Relaxed surfaces of Se11Nd11As12 (Pm)

Miller indices refer to the conventional cell with roughly a = 50.5 Å, b = 4.0 Å, c = 4.1 Å, beta = 92.5°. A slab's termination, or an adsorbate's site, needn't be the most stable one. Unless it was free, the lattice is the bulk crystal's, which may come from another functional.

A (100) slab (12 As, 11 Nd and 11 Se atoms), relaxed in r2SCAN with the first 26 atoms held:
34
Lattice="4.0314 0 0 0 4.079 0 0 0 63.5897" pbc="T T F"
Nd 0 4.037 13.514
Se 2.016 1.999 14.342
Se 0 4.041 16.618
Nd 2.016 2.015 17.467
As 2.016 0.1 19.93
As 0 1.706 20.028
Nd 0 3.871 22.5
Se 2.016 1.843 23.337
Se 0 3.883 25.602
Nd 2.016 1.831 26.444
As 2.016 3.744 28.911
As 0 2.139 29.011
Nd 0 4.053 31.478
Se 2.016 2.001 32.321
Se 0 4.04 34.586
Nd 2.016 2.013 35.423
As 2.016 0.1 37.895
As 0 1.705 37.994
Nd 0 3.87 40.457
Se 2.016 1.842 41.307
Se 0 3.88 43.573
Nd 2.016 1.827 44.406
As 2.016 3.75 46.886
As 0 2.125 46.954
Nd 0 4.05 49.375
Se 2.016 1.997 50.281
Se 0 0.113 7.55
Nd 2.016 2.155 8.483
As 2.016 0.265 10.94
As 0 1.873 11.043
Se 0 4.065 52.534
Nd 2.016 2.048 53.354
As 2.016 0.122 55.832
As 0 1.567 56.092

A (21-1) slab (48 As, 44 Nd and 44 Se atoms), relaxed in r2SCAN with the first 50 atoms held:
136
Lattice="5.735 0 0 -1.543 50.4922 0 0 0 26.9032" pbc="T T F"
As 1.464 3.614 11.57
As 4.314 3.616 11.552
Nd 2.786 19.083 11.608
As 1.579 39.658 11.559
Se -0.072 18.244 11.685
Nd -0.081 15.152 11.931
Se 2.795 15.987 11.871
As 1.28 30.704 12.001
As 4.457 30.631 12.313
Se 2.917 45.381 12.416
Nd 0.047 46.126 12.352
Se 0.04 9.3 12.534
Nd 2.918 10.146 12.473
Se 0.071 43.084 12.626
Se 2.906 7.031 12.718
As 4.148 21.652 12.746
Nd 2.948 42.182 12.71
Nd 0.037 6.206 12.785
As 1.589 21.776 13.042
Nd -0.05 37.219 12.989
As 3.817 48.56 13.046
Se 2.827 36.39 13.067
Nd 2.921 1.423 13.194
Se 0.058 0.473 13.278
Nd 2.82 33.284 13.315
Se -0.039 34.132 13.254
As 1.347 48.718 13.428
As 1.281 12.798 13.475
As 4.456 12.725 13.787
Se 2.941 27.442 13.916
Nd 0.082 28.277 13.856
Se 0.074 25.185 14.102
As 1.318 39.802 14.133
Nd 2.95 24.346 14.18
As 4.365 3.849 14.427
As 1.48 3.852 14.41
As 4.48 39.894 14.417
Se 2.829 18.479 14.543
Nd -0.047 19.318 14.465
Se -0.038 16.222 14.729
Nd 2.82 15.387 14.789
As 4.182 30.94 14.858
As 1.623 30.866 15.171
Nd 2.948 46.361 15.209
Nd 0.084 10.382 15.331
Se 0.083 45.617 15.273
Se 2.942 9.535 15.391
Se 2.972 43.319 15.483
Se 0.072 7.267 15.576
Nd 0.114 42.417 15.567
Se 2.905 27.084 8.061
As 1.186 12.352 8.156
As 4.479 12.318 8.272
Se 0.042 24.689 8.262
Nd 0.033 27.78 8.449
Se 2.793 18.228 8.61
Nd 2.907 24.174 8.667
Se -0.068 15.803 8.938
Nd -0.072 18.659 8.942
As 1.241 3.458 9.007
As 4.563 3.453 9.017
As 1.145 39.394 9.015
As 4.476 39.456 8.96
Nd 2.807 14.986 9.108
Se -0.002 45.148 9.377
As 1.637 30.401 9.563
Nd 2.84 45.742 9.617
Se 2.902 9.061 9.677
Nd 0.034 9.819 9.654
As 4.123 30.428 9.707
Se 0.033 6.843 9.828
Se 2.902 42.838 9.752
Nd 0.042 42.067 9.901
Nd 2.899 6.036 9.967
As 0.859 48.236 10.108
As 4.5 21.537 10.223
Se -0.037 36.12 10.174
Nd 2.829 36.943 10.209
Nd 0.04 1.093 10.347
Se 2.832 33.904 10.35
Se 2.9 0.161 10.389
As 1.254 21.556 10.42
Nd -0.041 33.163 10.518
As 4.207 48.392 10.496
As 1.575 12.557 10.56
As 4.083 12.591 10.666
Se 0.036 27.158 11.13
Nd 2.901 28.065 11.064
Se 2.901 24.992 11.288
Nd 0.029 24.117 11.374
As 4.134 39.581 11.412
Nd 2.929 6.326 15.625
As 4.506 21.965 15.833
Nd 2.862 37.548 15.826
As 1.278 21.939 15.939
Se 0.003 36.63 15.907
Se 2.879 34.455 16.027
As 0.989 48.783 16.016
Nd 0.08 1.712 16.116
As 1.611 12.987 16.084
Nd 0.016 33.546 16.121
Se 2.956 0.694 16.153
As 4.101 12.993 16.293
As 4.223 48.979 16.322
Nd 2.941 28.423 16.656
Se 0.066 27.657 16.822
Nd 0.051 24.617 16.992
Se 2.926 25.435 16.994
As 4.182 40.05 17.07
As 1.736 40.111 17.23
Nd 2.821 19.436 17.314
As 4.528 31.154 17.444
As 1.708 4.079 17.549
As 4.159 4.085 17.454
Nd -0.049 15.785 17.467
Se -0.049 18.649 17.451
As 1.277 31.182 17.601
Se 2.814 16.273 17.842
Nd 2.953 10.306 18.025
Nd 0.12 46.59 18.082
As 4.11 22.05 18.246
Nd 2.957 42.798 18.22
Se 2.977 45.838 18.197
Nd 0.082 6.703 18.296
Se 0.088 9.902 18.424
As 1.669 22.099 18.352
Nd 0.045 37.515 18.523
Se 0.096 43.477 18.515
Se 2.953 7.44 18.61
Nd 2.893 33.863 18.725
As 3.793 48.995 18.834
Nd 2.953 1.631 18.875
Se 2.907 36.876 18.901
Se 0.081 0.946 19.128
Se 0.027 34.519 19.12
As 1.434 49.139 19.182

A (011) slab (48 As, 44 Nd and 44 Se atoms), relaxed in r2SCAN with the first 50 atoms held:
136
Lattice="5.735 0 0 -1.6103 50.3471 0 0 0 26.8472" pbc="T T F"
Nd 0.015 27.562 11.33
Nd 2.752 32.598 11.36
Se -0.107 33.447 11.395
Se 2.76 35.712 11.466
Nd -0.118 36.544 11.483
Nd 2.881 41.507 11.769
Se 0.003 42.413 11.788
Se 2.85 44.719 11.84
Nd -0.02 45.466 11.861
As 1.464 3.137 11.99
As 4.314 3.141 11.973
As 4.114 12.136 12.06
As 1.246 21.015 12.34
As 1.555 12.028 12.361
As 4.423 21.105 12.648
As 4.114 30.094 12.628
As 3.749 47.806 12.827
As 1.555 29.985 12.929
As 1.25 38.981 12.912
As 4.412 39.04 13.205
As 1.28 47.919 13.224
Se -1.552 50.169 13.33
Nd 2.921 0.775 13.355
Nd 0.037 5.574 13.492
Se 2.906 6.402 13.519
Se 0.04 8.676 13.593
Nd 2.918 9.524 13.629
Nd -0.081 14.559 13.659
Se 2.795 15.395 13.694
Se -0.072 17.659 13.766
Nd 2.786 18.501 13.783
Nd 0.049 23.529 14.071
Se 2.907 24.371 14.089
Se 0.04 26.635 14.16
Nd 2.916 27.472 14.196
Nd -0.081 32.507 14.226
Se 2.795 33.357 14.261
Se -0.074 35.622 14.332
Nd 2.784 36.454 14.348
Nd 0.047 41.417 14.635
Se 2.905 42.322 14.654
Se 0.016 44.629 14.706
Nd 2.881 45.376 14.727
As 1.48 3.051 14.839
As 4.365 3.046 14.856
As 1.281 12.045 14.926
As 4.456 11.938 15.227
As 4.148 20.925 15.206
As 1.589 21.015 15.514
As 1.28 30.003 15.493
Se 2.854 6.535 7.659
Se -0.031 8.952 7.71
Se 2.814 15.471 7.812
Se -0.057 17.94 7.891
Nd -0.009 5.89 8.022
Nd 2.833 9.506 8.103
Nd -0.057 14.893 8.182
Se 2.801 24.504 8.203
Nd 2.806 18.523 8.285
Se -0.062 26.845 8.267
Se 2.796 33.439 8.366
Se -0.074 35.874 8.441
Nd -0.067 23.829 8.54
Nd 2.808 27.502 8.664
Nd -0.073 32.787 8.706
Nd 2.79 36.5 8.812
Se 2.816 42.388 8.753
Se -0.083 44.727 8.819
Nd -0.046 41.687 9.1
Nd 2.758 45.394 9.118
As 1.193 3.269 9.203
As 4.508 3.249 9.299
As 1.148 12.202 9.361
As 4.425 12.137 9.512
As 3.998 21.127 9.54
As 1.55 21.175 9.737
As 0.798 47.779 9.819
As 1.135 30.13 9.866
As 4.421 30.072 10.032
As 4.011 39.079 10.176
As 4.147 47.93 10.224
As 1.562 39.112 10.265
Se 1.293 50.146 10.404
Nd 0.04 0.794 10.453
Nd 2.867 5.597 10.645
Se 0.002 6.587 10.711
Se 2.873 8.737 10.761
Nd 0.012 9.665 10.788
Nd 2.764 14.582 10.818
Se -0.094 15.554 10.87
Se 2.771 17.696 10.931
Nd -0.109 18.674 10.938
Nd 2.868 23.537 11.215
Se -0.006 24.469 11.238
Se 2.869 26.663 11.311
As 4.482 29.918 15.669
As 0.948 47.68 15.872
As 1.614 38.954 16.04
As 4.149 38.929 16.08
As 4.185 47.83 16.108
Se 1.366 50.058 16.146
Nd 0.092 0.655 16.233
Nd 2.898 5.532 16.31
Se 0.03 6.297 16.448
Nd 0.03 9.308 16.427
Se 2.895 8.542 16.482
Nd 2.824 14.587 16.468
Se -0.043 15.294 16.601
Nd -0.049 18.3 16.582
Se 2.822 17.582 16.677
Nd 2.9 23.535 16.873
Se 0.028 24.318 16.986
Se 2.897 26.521 17.05
Nd 0.032 27.317 16.983
Nd 2.816 32.547 17.029
Se -0.051 33.256 17.166
Se 2.811 35.539 17.239
Nd -0.056 36.26 17.175
As 1.735 11.867 17.421
As 4.153 2.909 17.513
Nd 2.911 41.459 17.456
As 1.735 2.916 17.626
As 4.125 11.944 17.636
Se 0.047 42.285 17.567
Se 2.908 44.572 17.639
Nd 0.037 45.255 17.589
As 4.602 20.938 17.749
As 1.248 20.855 17.925
As 1.745 29.844 18.014
As 4.132 29.911 18.108
As 1.23 38.817 18.475
As -1.17 38.858 18.548
As 3.725 47.617 18.599
Nd 2.954 0.429 18.913
As 1.36 47.763 18.867
Se -1.533 50.032 19.148
